Relaxed structures: F-43m ZnSe(110) on Fm-3m CeO2(110)

1 cell of ZnSe(110) on 1 of CeO2(110), with [1-10] along [1-10]; the film is strained by −3.9% and −3.9% in the plane and +3.2% along its normal. The learned potential PET-MAD placed the film on the substrate, for up to three pairs of terminations. DFT then relaxed up to 6 Å on each side of the interface, with the rest of the substrate held and the rest of the film rigid, and the same atoms of each slab alone.

The strained slab of F-43m ZnSe(110) alone (10 Se and 10 Zn atoms), relaxed in r2SCAN+rVV10:
20
Lattice="3.8341 0 0 0 5.4222 0 0 0 32" pbc="T T F"
Se 3.832 1.671 6.53
Zn 1.913 2.835 7.209
Zn 0.002 0.565 8.687
Se 1.917 4.54 8.846
Se 0.002 1.795 10.826
Zn 1.919 3.232 10.89
Zn 0.001 0.542 12.912
Se 1.919 4.536 12.912
Se 0.002 1.825 14.971
Zn 1.918 3.253 14.971
Zn 0.001 0.542 17.031
Se 1.919 4.536 17.031
Se 0.002 1.825 19.09
Zn 1.918 3.253 19.09
Zn 0.002 0.523 21.111
Se 1.919 4.508 21.176
Se 0.001 1.832 23.155
Zn 1.919 3.28 23.314
Zn 3.831 0.13 24.791
Se 1.915 4.386 25.47
